Relaxed structures: I4/mmm In(110) on P63/mmc Ho(10-11)

6 cells of In(110) on 3 of Ho(10-11), with [1-11] along [2-1-1-3]; the film is strained by +4.5% and −0.9% in the plane and −2.9% along its normal. The learned potential PET-MAD placed the film on the substrate, for up to three pairs of terminations. DFT then relaxed up to 6 Å on each side of the interface, with the rest of the substrate held and the rest of the film rigid, and the same atoms of each slab alone.

The interface (Ho30In30), relaxed in r2SCAN+rVV10:
60
Lattice="1.7974 6.358 0 -10.7841 0 0 0 0 35.84" pbc="T T F"
Ho -7.186 1.012 6.521
Ho -3.591 1.012 6.521
Ho 0.003 1.012 6.521
Ho -7.192 4.426 6.963
Ho -3.597 4.426 6.963
Ho -0.002 4.426 6.963
Ho -8.987 2.494 9.155
Ho -5.392 2.494 9.155
Ho -1.797 2.494 9.155
Ho -8.988 5.913 9.63
Ho -5.393 5.913 9.63
Ho -1.798 5.913 9.63
Ho -7.189 4.01 11.986
Ho -3.595 4.01 11.986
Ho 0 4.01 11.986
Ho -8.987 1.085 12.439
Ho -5.392 1.085 12.439
Ho -1.797 1.085 12.439
Ho -5.39 5.526 14.742
Ho -8.986 5.532 14.75
Ho -1.796 5.518 14.765
Ho -7.174 2.611 15.108
Ho -3.577 2.605 15.111
Ho 0.018 2.616 15.125
Ho -8.965 0.69 17.336
Ho -5.388 0.69 17.34
Ho -1.786 0.692 17.351
Ho -5.366 4.092 17.922
Ho -8.944 4.104 17.962
Ho -1.781 4.098 18.01
In -3.612 1.961 19.739
In 0.055 1.991 19.739
In -7.148 1.981 19.762
In -3.67 5.547 20.233
In -7.082 5.563 20.234
In 0.037 5.557 20.235
In -1.821 3.432 21.838
In -8.898 3.502 21.883
In -5.355 3.417 22.011
In -3.719 0.407 22.335
In -0.062 0.508 22.34
In -7.282 0.462 22.527
In -2.023 0.495 24.74
In -5.318 1.555 24.74
In -8.613 2.615 24.74
In -1.124 3.674 24.74
In -4.419 4.734 24.74
In -7.714 5.794 24.74
In -7.414 0.49 27.008
In 0.075 1.55 27.008
In -3.22 2.609 27.008
In -6.515 3.669 27.008
In 0.974 4.729 27.008
In -2.321 5.788 27.008
In -2.021 0.494 29.276
In -5.316 1.554 29.276
In -8.612 2.613 29.276
In -1.123 3.673 29.276
In -4.418 4.733 29.276
In -7.713 5.792 29.276

The strained slab of I4/mmm In(110) alone (In30), relaxed in r2SCAN+rVV10:
30
Lattice="1.7974 6.358 0 -10.7841 0 0 0 0 22.4" pbc="T T F"
In -1.728 0.462 6.516
In -5.023 1.522 6.516
In -8.318 2.581 6.516
In -0.829 3.641 6.516
In -4.125 4.701 6.516
In -7.42 5.76 6.516
In -7.119 0.461 8.865
In 0.37 1.521 8.865
In -2.925 2.581 8.865
In -6.22 3.64 8.865
In 1.269 4.7 8.865
In -2.026 5.76 8.865
In -1.725 0.462 11.21
In -5.02 1.521 11.21
In -8.315 2.581 11.21
In -0.826 3.641 11.21
In -4.121 4.7 11.21
In -7.416 5.76 11.21
In -7.116 0.456 13.477
In 0.373 1.516 13.477
In -2.922 2.576 13.477
In -6.217 3.635 13.477
In 1.272 4.695 13.477
In -2.023 5.755 13.477
In -1.724 0.46 15.746
In -5.019 1.52 15.746
In -8.314 2.58 15.746
In -0.825 3.639 15.746
In -4.12 4.699 15.746
In -7.415 5.759 15.746
